Relaxed surfaces of IrO2 (Pa-3)

Miller indices refer to the conventional cell with roughly a = 4.9 Å. A slab's termination, or an adsorbate's site, needn't be the most stable one. Unless it was free, the lattice is the bulk crystal's, which may come from another functional.

A (111) slab (12 Ir and 24 O atoms), relaxed in RPBE:
36
Lattice="7.0037 0 0 3.5019 6.0654 0 0 0 22.0311" pbc="T T F"
O 4.468 0.565 7.194
O 1.758 1.914 7.194
O 4.28 3.586 7.194
O 0 0 7.91
Ir 3.502 2.022 8.11
O 7.004 4.044 8.051
Ir 7.105 2.008 8.192
Ir 5.19 4.974 8.192
Ir 8.716 5.149 8.192
O 2.772 0.373 9.148
O 5.295 2.215 9.148
O 2.439 3.478 9.148
O 7.734 1.604 10.029
O 4.526 4.631 10.029
O 8.751 5.896 10.029
O 7.004 4.044 10.865
Ir 0 0 11.016
Ir 3.502 0 11.016
Ir 1.751 3.033 11.016
Ir 5.253 3.033 11.016
O 3.502 2.022 11.166
O 1.754 0.169 12.002
O 5.98 1.435 12.002
O 2.771 4.461 12.002
O 8.067 2.587 12.883
O 5.211 3.851 12.883
O 7.733 5.693 12.883
Ir 1.789 0.916 13.839
Ir 5.316 1.092 13.839
Ir 3.4 4.058 13.839
Ir 7.004 4.044 13.921
O 3.502 2.022 13.981
O 0 0 14.122
O 6.225 2.479 14.837
O 8.748 4.152 14.837
O 6.038 5.5 14.837

A (111) slab with H added as an adsorbate (1 H, 12 Ir and 24 O atoms), relaxed in RPBE with the first 20 atoms held:
37
Lattice="7.0037 0 0 3.5019 6.0654 0 0 0 22.0311" pbc="T T F"
O 4.468 0.565 5.944
O 1.758 1.914 5.944
O 4.28 3.586 5.944
O 0 0 6.66
O 7.004 4.044 6.801
Ir 3.502 2.022 6.86
Ir 7.105 2.008 6.942
Ir 5.19 4.974 6.942
Ir 8.716 5.149 6.942
O 2.772 0.373 7.898
O 5.295 2.215 7.898
O 2.439 3.478 7.898
O 7.734 1.604 8.779
O 4.526 4.631 8.779
O 8.751 5.896 8.779
O 7.004 4.044 9.615
Ir 0 0 9.766
Ir 3.502 0 9.766
Ir 1.751 3.033 9.766
Ir 5.253 3.033 9.766
O 3.501 2.023 9.918
O 1.752 0.185 10.756
O 5.994 1.434 10.756
O 2.753 4.482 10.77
O 5.218 3.891 11.595
O 7.72 5.682 11.647
O 8.063 2.619 11.652
Ir 1.778 0.949 12.598
Ir 5.297 1.09 12.588
Ir 3.483 4.063 12.582
O 3.519 2.043 12.737
Ir 6.924 4.058 12.652
O 0.006 0.003 12.897
O 6.183 2.49 13.583
O 6.028 5.54 13.609
O 8.732 4.082 13.727
H 8.742 4.836 14.346

A (111) slab with O added as an adsorbate (12 Ir and 25 O atoms), relaxed in RPBE with the first 20 atoms held:
37
Lattice="7.0037 0 0 3.5019 6.0654 0 0 0 22.0311" pbc="T T F"
O 4.468 0.565 5.944
O 1.758 1.914 5.944
O 4.28 3.586 5.944
O 0 0 6.66
O 7.004 4.044 6.801
Ir 3.502 2.022 6.86
Ir 7.105 2.008 6.942
Ir 5.19 4.974 6.942
Ir 8.716 5.149 6.942
O 2.772 0.373 7.898
O 5.295 2.215 7.898
O 2.439 3.478 7.898
O 7.734 1.604 8.779
O 4.526 4.631 8.779
O 8.751 5.896 8.779
O 7.004 4.044 9.615
Ir 0 0 9.766
Ir 3.502 0 9.766
Ir 1.751 3.033 9.766
Ir 5.253 3.033 9.766
O 3.501 2.023 9.907
O 1.756 0.153 10.748
O 2.773 4.459 10.745
O 5.929 1.423 10.797
O 8.067 2.575 11.604
O 5.209 3.826 11.632
O 7.722 5.669 11.646
Ir 1.782 0.904 12.576
Ir 3.396 4.029 12.573
O 3.472 2.027 12.665
Ir 7.007 4.032 12.65
Ir 5.29 1.028 12.758
O 3.494 6.039 12.812
O 6.386 2.463 13.58
O 8.744 4.072 13.578
O 6.013 5.454 13.556
O 4.764 0.492 14.363

A (111) slab with H2O added as an adsorbate (2 H, 16 Ir and 33 O atoms, net moment 5.1 μB), relaxed in r2SCAN with the first 24 atoms held:
51
Lattice="6.907 0 0 3.4535 5.9816 0 0 0 24.7498" pbc="T T F"
O 4.401 0.556 5.955
O 1.734 1.892 5.955
O 4.225 3.534 5.955
O 0 0 6.705
O 6.907 3.988 6.826
Ir 3.454 1.994 6.861
Ir 6.998 1.98 6.939
Ir 5.123 4.912 6.939
Ir 8.6 5.071 6.939
O 2.724 0.383 7.88
O 5.214 2.167 7.88
O 2.423 3.431 7.88
O 7.607 1.601 8.758
O 4.49 4.575 8.758
O 8.624 5.788 8.758
O 6.907 3.988 9.54
Ir 0 0 9.723
Ir 3.425 0.005 9.706
Ir 1.745 3.012 9.706
Ir 5.19 2.964 9.706
O 3.454 1.994 9.847
O 1.72 0.207 10.713
O 5.867 1.386 10.713
O 2.773 4.388 10.713
O 7.942 2.599 11.539
O 5.188 3.78 11.537
O 7.588 5.577 11.541
O 3.455 1.997 12.394
Ir 1.72 1.027 12.548
Ir 5.166 0.983 12.538
Ir 3.48 3.987 12.536
Ir 6.899 3.979 12.529
O 0.002 0.004 12.705
O 6.204 2.37 13.514
O 8.641 4.178 13.494
O 5.887 5.402 13.496
O 4.199 3.608 14.346
O 4.489 0.569 14.359
O 1.72 1.826 14.385
Ir 8.687 4.936 15.297
Ir 5.244 5.043 15.302
Ir 3.497 2.006 15.37
Ir 6.867 2.029 15.358
O 3.473 5.975 15.395
O 6.933 4.009 15.534
O 2.71 0.453 16.323
O 5.166 2.148 16.295
O 2.563 3.472 16.317
H 1.458 1.159 17.179
O 7.675 1.875 17.284
H 8.265 2.674 17.277

A (111) slab with NH3 added as an adsorbate (3 H, 16 Ir, 1 N and 32 O atoms, net moment 4.9 μB), relaxed in r2SCAN with the first 24 atoms held:
52
Lattice="6.907 0 0 3.4535 5.9816 0 0 0 24.7498" pbc="T T F"
O 4.401 0.556 5.955
O 1.734 1.892 5.955
O 4.225 3.534 5.955
O 0 0 6.705
O 6.907 3.988 6.826
Ir 3.454 1.994 6.861
Ir 6.998 1.98 6.939
Ir 5.123 4.912 6.939
Ir 8.6 5.071 6.939
O 2.724 0.383 7.88
O 5.214 2.167 7.88
O 2.423 3.431 7.88
O 7.607 1.601 8.758
O 4.49 4.575 8.758
O 8.624 5.788 8.758
O 6.907 3.988 9.54
Ir 0 0 9.723
Ir 3.425 0.005 9.706
Ir 1.745 3.012 9.706
Ir 5.19 2.964 9.706
O 3.454 1.994 9.847
O 1.72 0.207 10.713
O 5.867 1.386 10.713
O 2.773 4.388 10.713
O 7.943 2.596 11.537
O 5.188 3.781 11.534
O 7.587 5.576 11.541
O 3.456 1.996 12.393
Ir 5.167 0.985 12.536
Ir 3.481 3.984 12.537
Ir 6.898 3.974 12.524
Ir 1.719 1.025 12.551
O 0.002 0.002 12.709
O 6.21 2.369 13.498
O 8.641 4.171 13.489
O 5.889 5.398 13.492
O 4.493 0.568 14.358
O 1.717 1.824 14.393
O 4.201 3.601 14.351
Ir 8.692 4.928 15.295
Ir 5.251 5.039 15.301
Ir 3.487 2.003 15.373
Ir 6.865 2.023 15.381
O 3.475 5.969 15.402
O 6.935 4 15.538
O 2.739 0.434 16.311
O 5.156 2.12 16.336
O 2.577 3.478 16.31
N 7.553 1.874 17.325
H 1.348 1.129 17.376
H 8.032 2.746 17.543
H 6.759 1.713 17.935
